Relaxed crystal structures

RbBiGeS4 (P21/c), relaxed in r2SCAN+rVV10:
{"group": "P2_1/c", "cell": {"a": 6.573, "b": 6.786, "c": 17.801, "beta": 108.31}, "sites": [["Rb", "4e", 0.2246, 0.2507, 0.4661], ["Bi", "4e", 0.2627, 0.2051, 0.2206], ["Ge", "4e", 0.2935, 0.7304, 0.8413], ["S", "4e", 0.0857, 0.7525, 0.4167], ["S", "4e", 0.086, 0.6733, 0.7174], ["S", "4e", 0.474, 0.5128, 0.1354], ["S", "4e", 0.5026, 0.004, 0.1445]]}

BaBiAlS4 (P21/c), relaxed in r2SCAN+rVV10:
{"group": "P2_1/c", "cell": {"a": 6.632, "b": 6.81, "c": 16.864, "beta": 107.84}, "sites": [["Ba", "4e", 0.2316, 0.2491, 0.4651], ["Bi", "4e", 0.2632, 0.1743, 0.2165], ["Al", "4e", 0.2872, 0.7416, 0.8461], ["S", "4e", 0.0769, 0.7389, 0.4276], ["S", "4e", 0.0841, 0.6835, 0.7144], ["S", "4e", 0.4873, 0.5082, 0.1265], ["S", "4e", 0.4983, -0.0018, 0.1322]]}

BaSrBiS4 (Cm), relaxed in r2SCAN+rVV10:
{"group": "Cm", "cell": {"a": 5.956, "b": 42.586, "c": 5.956, "beta": 90.25}, "sites": [["S", "2a", 0.125, 0, 0.625], ["S", "2a", 0.8773, 0, 0.3774], ["S", "2a", 0.3771, 0, 0.1239], ["S", "2a", 0.6238, 0, 0.8772], ["Ba", "4b", 0.0004, 0.0536, 0.0002], ["Ba", "4b", 0.5001, 0.0536, 0.5005], ["S", "4b", 0.5015, 0.0802, 0.0016], ["S", "4b", 0.0009, 0.0803, 0.501], ["Bi", "4b", 0.5176, 0.1394, 0.0175], ["Bi", "4b", 0.0181, 0.1394, 0.518], ["S", "4b", 0.9759, 0.1424, 0.9762], ["S", "4b", 0.476, 0.1424, 0.4762], ["Sr", "4b", -0.0009, 0.2145, -0.0009], ["Sr", "4b", 0.4991, 0.2145, 0.4991], ["S", "4b", 0.4996, 0.2148, -0.0004], ["S", "4b", -0.0004, 0.2148, 0.4996]]}

BaSrBiS4 (P21), relaxed in r2SCAN+rVV10:
{"group": "P2_1", "cell": {"a": 8.541, "b": 4.237, "c": 21.499, "beta": 89.97}, "sites": [["S", "2a", 0.6456, 0.1497, 0.0111], ["S", "2a", 0.8575, -0.1015, 0.0039], ["Ba", "2a", 0.1288, -0.0981, 0.1018], ["Bi", "2a", 0.6278, 0.0162, 0.1257], ["S", "2a", 0.872, 0.396, 0.1598], ["S", "2a", 0.3989, 0.4045, 0.1441], ["Bi", "2a", 0.8746, 0.3791, 0.2817], ["Ba", "2a", 0.3745, 0.4222, 0.2835], ["S", "2a", 0.646, -0.0797, 0.2896], ["S", "2a", 0.1045, -0.0841, 0.2869], ["Sr", "2a", 0.6287, -0.0891, 0.4306], ["Sr", "2a", 0.1212, -0.0898, 0.4294], ["S", "2a", 0.8753, 0.4092, 0.4305], ["S", "2a", 0.3749, 0.4109, 0.4298]]}

KBiThS4 (Pmc21), relaxed in r2SCAN+rVV10:
{"group": "Pmc2_1", "cell": {"a": 4.15, "b": 14.823, "c": 12.425}, "sites": [["K", "2a", 0, 0.4142, 0.757], ["K", "2b", 0.5, 0.0858, 0.2405], ["Th", "2a", 0, 0.8494, 0.4196], ["Th", "2a", 0, 0.358, 0.431], ["Bi", "2b", 0.5, 0.6466, 0.5759], ["Bi", "2b", 0.5, 0.1413, 0.5639], ["S", "2a", 0, 0.9095, 0.2079], ["S", "2a", 0, 0.2299, 0.1227], ["S", "2a", 0, 0.5282, 0.5219], ["S", "2a", 0, 0.1721, 0.4148], ["S", "2b", 0.5, 0.5866, 0.7969], ["S", "2b", 0.5, 0.2746, 0.8744], ["S", "2b", 0.5, 0.961, 0.478], ["S", "2b", 0.5, 0.3254, 0.5805]]}

KBiThS4 (Cmc21), relaxed in r2SCAN+rVV10:
{"group": "Cmc2_1", "cell": {"a": 4.102, "b": 13.651, "c": 13.815}, "sites": [["K", "4a", 0, 0.3885, 0.25], ["Th", "4a", 0, 0.1383, 0.0657], ["Bi", "4a", 0, 0.133, 0.418], ["S", "4a", 0, 0.0585, 0.2431], ["S", "4a", 0, 0.5179, -0.0101], ["S", "4a", 0, 0.2407, 0.8837], ["S", "4a", 0, 0.2329, 0.6083]]}

BaSrBiS4 (P-1), relaxed in r2SCAN+rVV10:
{"group": "P-1", "cell": {"a": 7.186, "b": 6.109, "c": 9.839, "alpha": 90.31, "beta": 93.8, "gamma": 65.38}, "sites": [["Ba", "2i", 0.5555, 0.7208, 0.8697], ["Sr", "2i", 0.8838, 0.564, 0.2763], ["Bi", "2i", 0.2735, 0.894, 0.4195], ["S", "2i", 0.1173, 0.9353, 0.6811], ["S", "2i", 0.4616, 0.773, 0.1776], ["S", "2i", 0.7102, 0.684, 0.5665], ["S", "2i", 0.0034, 0.672, -0.0004]]}

RbBiZrS4 (Pmc21), relaxed in r2SCAN+rVV10:
{"group": "Pmc2_1", "cell": {"a": 3.884, "b": 14.607, "c": 12.576}, "sites": [["Rb", "2a", 0, 0.4205, 0.757], ["Rb", "2b", 0.5, 0.0787, 0.2365], ["Zr", "2a", 0, 0.8487, 0.4194], ["Zr", "2a", 0, 0.3575, 0.435], ["Bi", "2b", 0.5, 0.6489, 0.568], ["Bi", "2b", 0.5, 0.1497, 0.5643], ["S", "2a", 0, 0.8875, 0.2181], ["S", "2a", 0, 0.2197, 0.1051], ["S", "2a", 0, 0.5217, 0.5135], ["S", "2a", 0, 0.1864, 0.4109], ["S", "2b", 0.5, 0.608, 0.8083], ["S", "2b", 0.5, 0.2706, 0.877], ["S", "2b", 0.5, 0.9557, 0.4629], ["S", "2b", 0.5, 0.3299, 0.5759]]}

SrCaBiS4 (P-1), relaxed in r2SCAN+rVV10:
{"group": "P-1", "cell": {"a": 7.09, "b": 5.807, "c": 9.37, "alpha": 90.29, "beta": 95.75, "gamma": 65.79}, "sites": [["Sr", "2i", 0.5767, 0.7108, 0.869], ["Ca", "2i", 0.8785, 0.5621, 0.2692], ["Bi", "2i", 0.2716, 0.8808, 0.417], ["S", "2i", 0.1319, 0.9325, 0.6868], ["S", "2i", 0.4735, 0.7651, 0.1666], ["S", "2i", 0.7201, 0.6604, 0.5704], ["S", "2i", 0.001, 0.6822, 0.0003]]}

BaBiAlS4 (P21/c), relaxed in r2SCAN+rVV10:
{"group": "P2_1/c", "cell": {"a": 6.52, "b": 6.67, "c": 17.665, "beta": 106.5}, "sites": [["Bi", "4e", 0.2552, 0.2099, 0.4875], ["Ba", "4e", 0.2899, 0.2901, 0.2368], ["Al", "4e", 0.2844, 0.7213, 0.8599], ["S", "4e", 0.0481, 0.8348, 0.4283], ["S", "4e", 0.166, 0.7059, 0.7305], ["S", "4e", 0.4767, 0.5358, 0.0962], ["S", "4e", 0.4892, 0.0268, 0.101]]}

CsBiZrS4 (Pmc21), relaxed in r2SCAN+rVV10:
{"group": "Pmc2_1", "cell": {"a": 3.901, "b": 14.623, "c": 13.138}, "sites": [["Cs", "2a", 0, 0.4294, 0.757], ["Cs", "2b", 0.5, 0.0841, 0.2454], ["Zr", "2a", 0, 0.8445, 0.4249], ["Zr", "2a", 0, 0.3498, 0.442], ["Bi", "2b", 0.5, 0.6436, 0.5655], ["Bi", "2b", 0.5, 0.1482, 0.58], ["S", "2a", 0, 0.8764, 0.2333], ["S", "2a", 0, 0.2282, 0.1029], ["S", "2a", 0, 0.5151, 0.5085], ["S", "2a", 0, 0.176, 0.4344], ["S", "2b", 0.5, 0.6295, 0.8191], ["S", "2b", 0.5, 0.2772, 0.8866], ["S", "2b", 0.5, 0.9486, 0.4695], ["S", "2b", 0.5, 0.3259, 0.5798]]}

RbBiZrS4 (Pnma), relaxed in r2SCAN+rVV10:
{"group": "Pnma", "cell": {"a": 12.86, "b": 3.881, "c": 14.415}, "sites": [["Rb", "4c", 0.7556, 0.25, 0.6733], ["Bi", "4c", 0.4272, 0.25, 0.1021], ["Zr", "4c", 0.4421, 0.25, 0.6057], ["S", "4c", 0.1837, 0.25, 0.1343], ["S", "4c", 0.1159, 0.25, 0.4685], ["S", "4c", 0.5135, 0.25, 0.7699], ["S", "4c", 0.4228, 0.25, 0.4288]]}

RbBiZrS4 (P2/m), relaxed in r2SCAN+rVV10:
{"group": "P2/m", "cell": {"a": 6.833, "b": 3.871, "c": 8.225, "beta": 105.16}, "sites": [["Rb", "1f", 0, 0.5, 0.5], ["Bi", "1e", 0.5, 0.5, 0], ["Zr", "1a", 0, 0, 0], ["S", "2m", 0.7528, 0, 0.1886], ["S", "2n", 0.2067, 0.5, 0.179]]}
